Relaxed structures: Fm-3m Al(100) on P63/mcm Nb5N6(0001)

15 cells of Al(100) on 5 of Nb5N6(0001), with [01-2] along [1-100]; the film is strained by +1.3% and −2.6% in the plane and +0.9% along its normal. The learned potential PET-MAD placed the film on the substrate, for up to three pairs of terminations. DFT then relaxed up to 6 Å on each side of the interface, with the rest of the substrate held and the rest of the film rigid, and the same atoms of each slab alone.

The interface (Al90N90Nb75), relaxed in r2SCAN+rVV10:
255
Lattice="0 9.0062 0 -12.9993 -4.5031 0 0 0 40.96" pbc="T T F"
Nb -10.398 -3.008 6.756
Nb -12.998 1.495 6.756
Nb -7.798 1.496 6.756
Nb -2.598 1.496 6.756
Nb -5.198 5.999 6.756
N -11.243 -1.56 7.646
N -6.043 -1.56 7.646
N -8.643 2.943 7.646
N -3.443 2.943 7.646
N -0.843 7.446 7.646
N -8.724 -2.992 7.65
N -8.625 0.042 7.653
N -3.425 0.042 7.653
N -11.324 1.511 7.65
N -6.124 1.511 7.65
N -0.924 1.511 7.65
N -11.225 4.545 7.653
N -6.025 4.545 7.653
N -0.826 4.545 7.653
N -3.524 6.014 7.65
Nb -12.182 -3.019 9.001
Nb -9.518 -1.452 9.002
Nb -4.318 -1.452 9.002
Nb -12.091 -0.041 9.001
Nb -6.891 -0.041 9.001
Nb -1.691 -0.041 9.001
Nb -9.583 1.484 9.001
Nb -4.383 1.484 9.001
Nb -12.118 3.052 9.002
Nb -6.918 3.052 9.002
Nb -1.718 3.052 9.002
Nb -9.491 4.462 9.001
Nb -4.291 4.462 9.001
Nb -6.983 5.987 9.001
Nb -1.783 5.987 9.001
N -8.691 -2.979 10.314
N -11.272 -1.538 10.315
N -6.072 -1.538 10.315
N -8.632 0.008 10.317
N -3.432 0.008 10.317
N -11.291 1.524 10.314
N -6.091 1.524 10.314
N -0.891 1.524 10.314
N -8.672 2.965 10.315
N -3.472 2.965 10.315
N -11.231 4.511 10.317
N -6.032 4.511 10.317
N -0.832 4.511 10.317
N -3.491 6.027 10.314
N -0.872 7.468 10.315
Nb -10.396 -3.006 11.593
Nb -7.799 -1.505 11.588
Nb -12.996 1.497 11.593
Nb -7.796 1.497 11.593
Nb -2.596 1.497 11.593
Nb -10.399 2.998 11.588
Nb -5.199 2.998 11.588
Nb 0 2.998 11.588
Nb -5.196 6 11.593
Nb -2.6 7.502 11.588
N -12.115 -2.971 12.864
N -9.515 -1.532 12.864
N -12.169 0 12.864
N -6.969 0 12.864
N -1.77 0 12.864
N -9.515 1.532 12.864
N -4.315 1.532 12.864
N -12.115 2.971 12.864
N -6.915 2.971 12.864
N -1.715 2.971 12.864
N -9.569 4.503 12.864
N -4.369 4.503 12.864
N -6.915 6.035 12.864
N -1.715 6.035 12.864
N -4.315 7.474 12.864
Nb -11.243 -1.461 14.194
Nb -6.043 -1.461 14.194
Nb -8.713 0 14.194
Nb -3.513 0 14.194
Nb -11.243 1.461 14.194
Nb -6.043 1.461 14.194
Nb -0.843 1.461 14.194
Nb -8.643 3.042 14.194
Nb -3.443 3.042 14.194
Nb -11.313 4.503 14.194
Nb -6.113 4.503 14.194
Nb -0.913 4.503 14.194
Nb -8.643 5.964 14.194
Nb -3.443 5.964 14.194
Nb -0.843 7.545 14.194
N -12.115 -2.971 15.524
N -9.515 -1.532 15.524
N -12.169 0 15.524
N -6.969 0 15.524
N -1.77 0 15.524
N -9.515 1.532 15.524
N -4.315 1.532 15.524
N -12.115 2.971 15.524
N -6.915 2.971 15.524
N -1.715 2.971 15.524
N -9.569 4.503 15.524
N -4.369 4.503 15.524
N -6.915 6.035 15.524
N -1.715 6.035 15.524
N -4.315 7.474 15.524
Nb -10.394 -2.999 16.845
Nb -12.996 -1.503 16.778
Nb -7.801 -1.505 16.776
Nb -12.994 1.501 16.841
Nb -7.797 1.504 16.837
Nb -2.59 1.508 16.84
Nb -10.398 3.001 16.776
Nb -5.198 2.999 16.769
Nb -5.198 6.01 16.837
Nb -2.595 7.504 16.774
N -8.69 -2.987 18.036
N -11.271 -1.527 18.035
N -6.069 -1.526 18.023
N -8.641 0 18.024
N -3.439 0.008 18.019
N -11.28 1.515 18.024
N -6.082 1.514 18.014
N -0.885 1.523 18.033
N -8.671 2.978 18.026
N -3.466 2.989 18.014
N -11.241 4.511 18.025
N -6.042 4.512 18.016
N -0.835 4.515 18.032
N -3.48 6.026 18.024
N -0.872 7.487 18.023
Nb -6.885 -0.044 19.348
Nb -4.39 1.488 19.34
Nb -6.92 3.059 19.349
Nb -12.194 -3.021 19.365
Nb -9.528 -1.453 19.377
Nb -4.322 -1.441 19.356
Nb -12.087 -0.033 19.373
Nb -1.695 -0.031 19.364
Nb -9.583 1.477 19.361
Nb -12.124 3.06 19.352
Nb -1.722 3.074 19.361
Nb -9.494 4.46 19.37
Nb -4.29 4.475 19.351
Nb -6.998 5.982 19.357
Nb -1.783 5.995 19.37
N -6.122 1.515 20.64
N -3.457 2.954 20.648
N -8.759 -2.999 20.678
N -11.252 -1.579 20.676
N -6.045 -1.576 20.666
N -8.608 0.045 20.659
N -3.43 0.067 20.655
N -11.322 1.525 20.652
N -0.965 1.528 20.674
N -8.629 2.914 20.671
N -11.234 4.542 20.657
N -6.018 4.557 20.65
N -0.804 4.587 20.68
N -3.541 6.025 20.656
N -0.844 7.453 20.661
Nb -10.431 -3.03 21.719
Nb -12.97 1.54 21.71
Nb -7.766 1.48 21.675
Nb -2.635 1.525 21.679
Nb -5.21 6.004 21.681
Al -11.655 3.87 23.832
Al -12.498 -2.486 23.997
Al -7.304 -0.593 24.027
Al -4.675 0.256 23.955
Al -10.851 1.194 23.974
Al -5.667 2.929 23.952
Al -3.052 3.782 24.008
Al -9.908 -1.48 24.125
Al -9.086 4.821 24.099
Al -3.83 6.538 24.148
Al -1.229 7.422 24.052
Al -0.452 4.684 24.155
Al -6.486 5.663 24.2
Al -2.092 1.124 24.316
Al -8.253 2.102 24.292
Al -0.312 0.195 26.049
Al -10.791 -3.316 26.102
Al -8.201 -2.4 26.095
Al -5.594 -1.515 26.078
Al -2.997 -0.676 26.092
Al -11.664 -0.645 26.074
Al -9.081 0.275 26.1
Al -6.448 1.152 26.087
Al -12.55 2.023 26.092
Al -3.898 2.058 26.092
Al -1.258 2.944 26.11
Al -10.025 3.012 26.05
Al -7.339 3.877 26.101
Al -4.735 4.727 26.087
Al -2.145 5.623 26.092
Al -12.535 -2.441 28.096
Al -9.938 -1.548 28.108
Al -7.337 -0.636 28.101
Al -4.735 0.254 28.101
Al -2.128 1.145 28.09
Al -10.803 1.153 28.093
Al -8.211 2.065 28.091
Al -5.603 2.96 28.104
Al -11.669 3.858 28.105
Al -3.002 3.854 28.104
Al -9.067 4.766 28.098
Al -0.401 4.765 28.109
Al -6.47 5.673 28.101
Al -3.871 6.55 28.102
Al -1.272 7.453 28.097
Al -10.803 -3.346 30.07
Al -8.203 -2.445 30.07
Al -5.603 -1.545 30.07
Al -11.669 -0.644 30.07
Al -3.003 -0.644 30.07
Al -9.069 0.257 30.07
Al -0.403 0.256 30.07
Al -6.469 1.157 30.07
Al -12.536 2.058 30.07
Al -3.87 2.058 30.07
Al -9.936 2.958 30.07
Al -1.27 2.958 30.07
Al -7.336 3.859 30.07
Al -4.736 4.76 30.07
Al -2.136 5.66 30.07
Al -12.535 -2.443 32.096
Al -9.935 -1.542 32.096
Al -7.335 -0.642 32.096
Al -4.736 0.259 32.096
Al -10.802 1.159 32.096
Al -2.136 1.159 32.096
Al -8.202 2.06 32.096
Al -5.602 2.961 32.096
Al -11.669 3.861 32.096
Al -3.002 3.861 32.096
Al -9.069 4.762 32.096
Al -0.402 4.762 32.096
Al -6.469 5.662 32.096
Al -3.869 6.563 32.096
Al -1.269 7.464 32.096
Al -10.802 -3.346 34.137
Al -8.202 -2.445 34.137
Al -5.602 -1.545 34.137
Al -11.668 -0.644 34.137
Al -3.002 -0.644 34.137
Al -9.068 0.257 34.137
Al -0.402 0.256 34.137
Al -6.468 1.157 34.137
Al -12.535 2.058 34.137
Al -3.869 2.058 34.137
Al -9.935 2.958 34.137
Al -1.269 2.958 34.137
Al -7.335 3.859 34.137
Al -4.735 4.76 34.137
Al -2.135 5.66 34.137

The strained slab of Fm-3m Al(100) alone (Al90), relaxed in r2SCAN+rVV10:
90
Lattice="0 9.0062 0 -12.9993 -4.5031 0 0 0 24" pbc="T T F"
Al -12.532 -2.442 7.031
Al -9.932 -1.542 7.031
Al -7.332 -0.641 7.031
Al -4.732 0.26 7.031
Al -10.799 1.16 7.031
Al -2.133 1.16 7.031
Al -8.199 2.061 7.031
Al -5.599 2.962 7.031
Al -11.666 3.862 7.031
Al -2.999 3.862 7.031
Al -9.066 4.763 7.031
Al -0.399 4.763 7.031
Al -6.466 5.663 7.031
Al -3.866 6.564 7.031
Al -1.266 7.465 7.031
Al -10.799 -3.343 9.03
Al -8.199 -2.442 9.03
Al -5.599 -1.542 9.03
Al -11.665 -0.641 9.03
Al -2.999 -0.641 9.03
Al -9.066 0.26 9.03
Al -0.399 0.26 9.03
Al -6.466 1.16 9.03
Al -12.532 2.061 9.03
Al -3.866 2.061 9.03
Al -9.932 2.962 9.03
Al -1.266 2.961 9.03
Al -7.332 3.862 9.03
Al -4.732 4.763 9.03
Al -2.133 5.663 9.03
Al -12.532 -2.442 11.041
Al -9.932 -1.541 11.041
Al -7.332 -0.641 11.041
Al -4.732 0.26 11.041
Al -10.799 1.16 11.041
Al -2.132 1.16 11.041
Al -8.199 2.061 11.041
Al -5.599 2.962 11.041
Al -11.665 3.862 11.041
Al -2.999 3.862 11.041
Al -9.066 4.763 11.041
Al -0.399 4.763 11.041
Al -6.466 5.663 11.041
Al -3.866 6.564 11.041
Al -1.266 7.465 11.041
Al -10.799 -3.343 13.013
Al -8.199 -2.442 13.013
Al -5.599 -1.541 13.013
Al -11.665 -0.641 13.013
Al -2.999 -0.641 13.013
Al -9.066 0.26 13.013
Al -0.399 0.26 13.013
Al -6.466 1.161 13.013
Al -12.532 2.061 13.013
Al -3.866 2.061 13.013
Al -9.932 2.962 13.013
Al -1.266 2.962 13.013
Al -7.332 3.862 13.013
Al -4.732 4.763 13.013
Al -2.132 5.664 13.013
Al -12.531 -2.44 15.039
Al -9.931 -1.539 15.039
Al -7.332 -0.639 15.039
Al -4.732 0.262 15.039
Al -10.798 1.163 15.039
Al -2.132 1.163 15.039
Al -8.198 2.063 15.039
Al -5.598 2.964 15.039
Al -11.665 3.865 15.039
Al -2.998 3.865 15.039
Al -9.065 4.765 15.039
Al -0.399 4.765 15.039
Al -6.465 5.666 15.039
Al -3.865 6.566 15.039
Al -1.265 7.467 15.039
Al -10.798 -3.343 17.08
Al -8.198 -2.442 17.08
Al -5.598 -1.542 17.08
Al -11.664 -0.641 17.08
Al -2.998 -0.641 17.08
Al -9.064 0.26 17.08
Al -0.398 0.26 17.08
Al -6.465 1.16 17.08
Al -12.531 2.061 17.08
Al -3.865 2.061 17.08
Al -9.931 2.962 17.08
Al -1.265 2.962 17.08
Al -7.331 3.862 17.08
Al -4.731 4.763 17.08
Al -2.131 5.663 17.08
